Relaxed point defects in Nd7O10C (P-1)

Each is one defect in a periodic cell, named by the atoms that it adds and removes. Nearby atoms may have rearranged, and its site needn't be the most stable one. Unless it was free, the lattice is the bulk crystal's, which may come from another functional.

One Nd vacancy (C4Nd27O40, net moment 1 μB), relaxed in r2SCAN:
71
Lattice="-4.8862 -8.8367 0.0572 -10.1742 0.2328 -0.1456 -20.5258 0.6491 -12.6545" pbc="T T T"
O -30.784 -6.288 -12.667
C -29.285 0.24 -12.591
C -27.077 -7.624 -12.54
C -20.285 0.024 -12.02
C -21.715 0.233 -11.765
Nd -23.556 -2.783 -11.304
Nd -29.517 -7.842 -11.196
Nd -30.135 -4.08 -11.166
Nd -26.464 -5.274 -11.078
Nd -27.407 -1.592 -11.122
Nd -22.899 -6.719 -10.924
O -22.435 -0.451 -10.875
O -25.784 -3.137 -10.553
O -26.779 0.593 -10.578
O -28.695 -5.771 -10.542
O -22.244 -4.562 -10.523
O -19.294 -2.312 -10.266
O -25.002 -6.757 -10.218
O -23.539 -2.628 -8.908
O -19.146 -8.221 -8.711
O -26.596 -5.214 -8.695
O -20.07 -4.384 -8.61
O -17.126 -1.76 -8.611
O -22.796 -6.723 -8.498
Nd -22.295 -4.461 -8.09
Nd -25.103 -6.895 -7.984
Nd -15.594 -3.367 -7.986
Nd -19.321 -2.229 -7.979
Nd -16.482 0.358 -7.954
Nd -18.556 -6.012 -7.946
Nd -22.983 -0.63 -7.927
O -20.71 -0.336 -7.7
O -14.26 -4.989 -6.573
O -14.842 -1.404 -6.464
O -17.246 -7.462 -6.432
O -17.914 -3.873 -6.403
O -21.474 -2.848 -6.442
O -20.545 -6.649 -6.276
O -18.211 -0.203 -6.242
Nd -10.439 -0.782 -4.993
Nd -16.335 -5.654 -4.886
Nd -19.981 -4.392 -4.939
Nd -13.422 -3.266 -4.897
Nd -19.052 -8.162 -4.818
Nd -17.107 -1.871 -4.845
Nd -12.429 -7.258 -4.717
O -14.773 -7.379 -4.358
O -12.671 -1.091 -4.387
O -12.039 -5.029 -4.165
O -15.667 -3.56 -4.195
O -18.483 -6.009 -4.144
O -9.148 -2.493 -4.109
O -16.297 0.197 -4.104
O -13.49 -3.241 -2.541
O -10.522 -0.692 -2.522
O -16.277 -5.725 -2.447
O -12.563 -7.213 -2.275
O -9.828 -4.648 -2.334
O -8.805 -8.452 -2.239
O -6.977 -2.097 -2.164
Nd -14.806 -7.383 -1.914
Nd -12.714 -1.186 -1.917
Nd -12.084 -4.919 -1.775
Nd -9.265 -2.5 -1.722
Nd -8.332 -6.241 -1.633
Nd -5.486 -3.821 -1.623
Nd -6.117 0.01 -1.647
O -11.447 -3.005 -0.503
O -3.937 -5.444 -0.117
O -7.576 -4.301 -0.075
O -4.524 -1.7 -0.074
